Relaxed structures: Pnma CaTiO3(010) on I4/mmm BaO2(001)

1 cell of CaTiO3(010) on 2 of BaO2(001), with [100] along [110]; the film is strained by +0.0% and −1.5% in the plane and +0.7% along its normal. The learned potential PET-MAD placed the film on the substrate, for up to three pairs of terminations. DFT then relaxed up to 6 Å on each side of the interface, with the rest of the substrate held and the rest of the film rigid, and the same atoms of each slab alone.

The interface (12 Ba, 10 Ca, 54 O and 10 Ti atoms), relaxed in r2SCAN+rVV10:
86
Lattice="3.7904 3.7904 0 -3.7904 3.7904 0 0 0 51.2" pbc="T T F"
O -0.004 3.781 6.833
O -0.004 7.572 6.833
Ba -1.901 5.672 7.591
Ba 1.89 5.672 7.591
O -0.006 3.783 8.326
O -0.006 7.573 8.326
O 1.892 1.897 10.23
O 1.892 5.687 10.23
Ba -0.003 3.784 10.971
Ba -0.003 7.574 10.971
O -1.895 1.895 11.708
O 1.895 1.895 11.708
O 0 0 13.625
O 0 3.79 13.625
Ba -1.895 1.895 14.37
Ba 1.895 1.895 14.37
O 0 0 15.115
O 0 3.79 15.115
O -1.895 1.895 17.031
O 1.895 1.895 17.031
Ba 0 0 17.776
Ba 0 3.79 17.776
O -1.895 1.895 18.521
O 1.895 1.895 18.521
O 0 0 20.438
O 0 3.79 20.438
Ba -1.902 1.903 21.163
Ba -1.886 5.677 21.163
O -0.003 0.005 21.921
O 0.004 3.787 21.921
O -1.861 1.879 23.805
O 1.876 1.933 23.805
Ba 0.059 3.726 24.646
Ba 3.725 3.85 24.642
O -2.104 2.114 25.218
O -1.678 5.478 25.217
O -0.013 1.536 26.932
O 1.536 3.778 26.933
Ti -1.8 1.914 27.226
Ti 1.912 1.992 27.226
O -1.644 3.769 27.465
O -0.022 5.936 27.466
Ca -3.595 3.899 29.024
Ca 0.108 3.989 29.025
O 1.545 2.133 29.084
O 2.132 5.336 29.084
O -1.568 3.801 30.682
O 0.011 6.012 30.683
Ti -1.897 1.903 30.998
Ti 1.895 1.899 31
O 0.013 1.597 31.301
O 1.598 3.803 31.301
O -2.103 2.254 32.899
Ca -0.109 3.631 32.899
Ca 3.629 3.683 32.898
O -1.54 5.477 32.898
O 0.007 1.591 34.517
O 1.586 3.804 34.516
Ti -1.889 1.908 34.816
Ti 1.902 1.908 34.816
O -1.575 3.804 35.117
O 0.006 6.017 35.114
O 1.553 2.131 36.734
Ca -3.616 3.923 36.733
Ca 0.121 3.973 36.733
O 2.116 5.353 36.734
O -1.575 3.804 38.351
O 0.007 6.017 38.352
Ti -1.889 1.908 38.652
Ti 1.902 1.908 38.651
O 0.007 1.592 38.951
O 1.587 3.804 38.954
O -2.095 2.243 40.548
Ca -0.121 3.647 40.529
Ca 3.646 3.675 40.528
O -1.556 5.491 40.548
O -0.005 1.532 42.222
O 1.523 3.794 42.223
Ti -1.875 1.928 42.515
Ti -1.863 5.709 42.515
O -1.534 3.797 42.732
O -0.001 6.058 42.732
Ca 0.09 0.235 44.187
Ca 0.229 3.879 44.185
O 1.589 2.05 44.385
O 2.041 5.388 44.385

The strained slab of Pnma CaTiO3(010) alone (10 Ca, 30 O and 10 Ti atoms), relaxed in r2SCAN+rVV10:
50
Lattice="3.7904 3.7904 0 -3.7904 3.7904 0 0 0 30.72" pbc="T T F"
O -0.005 1.636 6.621
O 1.636 3.786 6.619
Ti -1.767 1.89 6.981
Ti 1.888 2.026 6.98
O -1.74 3.762 7.151
O -0.029 5.842 7.151
Ca -3.607 3.856 8.658
Ca 0.063 3.977 8.659
O 1.551 2.159 8.794
O 2.157 5.342 8.794
O -1.562 3.814 10.387
O 0.023 6.02 10.388
Ti -1.912 5.661 10.72
Ti 1.866 5.675 10.719
O 0.024 1.623 11.028
O 1.622 3.816 11.029
O -2.1 2.257 12.608
Ca -0.106 3.634 12.608
Ca 3.632 3.687 12.607
O -1.537 5.48 12.607
O 0.01 1.595 14.226
O 1.589 3.808 14.225
Ti -1.886 1.911 14.525
Ti 1.905 1.911 14.525
O -1.572 3.807 14.826
O 0.009 6.02 14.823
O 1.556 2.134 16.443
Ca -3.613 3.926 16.442
Ca 0.124 3.976 16.442
O 2.119 5.357 16.443
O -1.571 3.807 18.06
O 0.01 6.02 18.061
Ti -1.886 1.911 18.361
Ti 1.905 1.911 18.36
O 0.01 1.595 18.66
O 1.59 3.808 18.663
Ca -0.118 3.65 20.238
Ca 3.649 3.678 20.238
O -2.092 2.246 20.257
O -1.553 5.494 20.258
O -0.002 1.535 21.931
O 1.526 3.797 21.932
Ti -1.872 1.931 22.224
Ti -1.86 5.713 22.224
O -1.531 3.801 22.442
O 0.002 6.061 22.441
Ca 0.093 0.238 23.896
Ca 0.232 3.883 23.895
O 1.592 2.053 24.094
O 2.044 5.391 24.094

The interface (12 Ba, 10 Ca, 54 O and 10 Ti atoms), relaxed in r2SCAN+rVV10:
86
Lattice="3.7904 3.7904 0 -3.7904 3.7904 0 0 0 51.2" pbc="T T F"
O -0.004 3.781 6.599
O -0.004 7.572 6.599
Ba -1.901 5.672 7.357
Ba 1.89 5.672 7.357
O -0.006 3.783 8.092
O -0.006 7.573 8.092
O 1.892 1.897 9.995
O 1.892 5.687 9.995
Ba -0.003 3.784 10.737
Ba -0.003 7.574 10.737
O -1.895 1.895 11.474
O 1.895 1.895 11.474
O 0 0 13.391
O 0 3.79 13.391
Ba -1.895 1.895 14.136
Ba 1.895 1.895 14.136
O 0 0 14.881
O 0 3.79 14.881
O -1.895 1.895 16.797
O 1.895 1.895 16.797
Ba 0 0 17.542
Ba 0 3.79 17.542
O -1.895 1.895 18.287
O 1.895 1.895 18.287
O 0 0 20.204
O 0 3.79 20.204
Ba -1.89 5.68 20.946
Ba 1.891 5.688 20.944
O -0.007 0.009 21.686
O 0.01 3.783 21.685
O -1.916 1.931 23.62
O -1.861 5.667 23.62
Ba -0.019 0.029 24.382
Ba 0.03 3.77 24.381
O -1.845 5.63 25.086
O 1.839 5.736 25.087
O 0.129 3.52 27.1
O 3.52 3.919 27.1
Ca -1.719 1.96 27.323
Ca 1.959 2.072 27.323
O -1.906 4.12 28.804
O 0.329 5.675 28.803
Ti -3.776 3.79 29.007
Ti -0.001 3.806 29.007
O -0.351 1.881 29.288
O 1.881 3.439 29.288
Ca 1.731 1.764 30.981
O -3.469 3.573 30.959
O -0.217 4.114 30.959
Ca 1.764 5.52 30.98
O -0.324 1.888 32.565
O 1.887 3.466 32.566
Ti -0.008 3.782 32.865
Ti 3.783 3.782 32.865
O -1.904 4.1 33.163
O 0.305 5.678 33.166
Ca -1.789 2.057 34.782
O 0.206 3.437 34.783
O 3.433 4.005 34.783
Ca -1.736 5.797 34.782
O -1.903 4.101 36.401
O 0.306 5.678 36.4
Ti -0.009 3.782 36.701
Ti 3.782 3.782 36.7
O -0.323 1.888 37.003
O 1.888 3.466 37
Ca 1.719 1.767 38.618
O -3.45 3.561 38.618
O -0.222 4.128 38.618
Ca 1.772 5.505 38.618
O -0.298 1.896 40.2
O 1.898 3.491 40.201
Ti -0.044 3.753 40.498
Ti -0.029 7.529 40.497
O -1.894 4.101 40.83
O 0.311 5.684 40.832
O 0.236 3.419 42.422
O 3.425 4.024 42.422
Ca -1.847 2.058 42.552
Ca -1.728 5.729 42.552
O -1.943 3.928 44.069
O 0.144 5.633 44.072
Ti -0.023 0.11 44.234
Ti 0.113 3.764 44.234
O -0.282 1.868 44.599
O 1.872 3.503 44.596

The strained slab of Pnma CaTiO3(010) alone (10 Ca, 30 O and 10 Ti atoms), relaxed in r2SCAN+rVV10:
50
Lattice="3.7904 3.7904 0 -3.7904 3.7904 0 0 0 30.72" pbc="T T F"
O 0.14 3.474 6.619
O 3.474 3.931 6.619
Ca -1.672 1.981 6.819
Ca 1.982 2.119 6.819
O -1.903 4.157 8.274
O 0.365 5.678 8.275
Ti -3.765 3.806 8.494
Ti 0.016 3.815 8.494
O -0.385 1.882 8.788
O 1.881 3.406 8.788
Ca 1.734 1.764 10.483
O -3.462 3.576 10.453
O -0.214 4.121 10.453
Ca 1.764 5.523 10.482
O -0.321 1.892 12.059
O 1.891 3.469 12.06
Ti -0.005 3.786 12.36
Ti 3.787 3.786 12.36
O -1.9 4.104 12.658
O 0.309 5.682 12.661
Ca -1.786 2.061 14.277
O 0.21 3.441 14.277
O 3.437 4.009 14.277
Ca -1.732 5.801 14.277
O -1.9 4.104 15.896
O 0.31 5.682 15.895
Ti -0.005 3.785 16.195
Ti 3.786 3.786 16.195
O -0.319 1.892 16.497
O 1.891 3.47 16.495
Ca 1.723 1.771 18.112
O -3.446 3.564 18.113
O -0.219 4.132 18.113
Ca 1.775 5.508 18.113
O -0.294 1.9 19.695
O 1.902 3.494 19.695
Ti -0.04 3.757 19.992
Ti -0.025 7.533 19.992
O -1.89 4.104 20.324
O 0.315 5.688 20.326
O 0.24 3.423 21.916
O 3.429 4.028 21.917
Ca -1.843 2.062 22.047
Ca -1.724 5.733 22.046
O -1.94 3.931 23.564
O 0.148 5.637 23.567
Ti -0.02 0.113 23.729
Ti 0.116 3.768 23.729
O -0.278 1.871 24.094
O 1.875 3.506 24.09
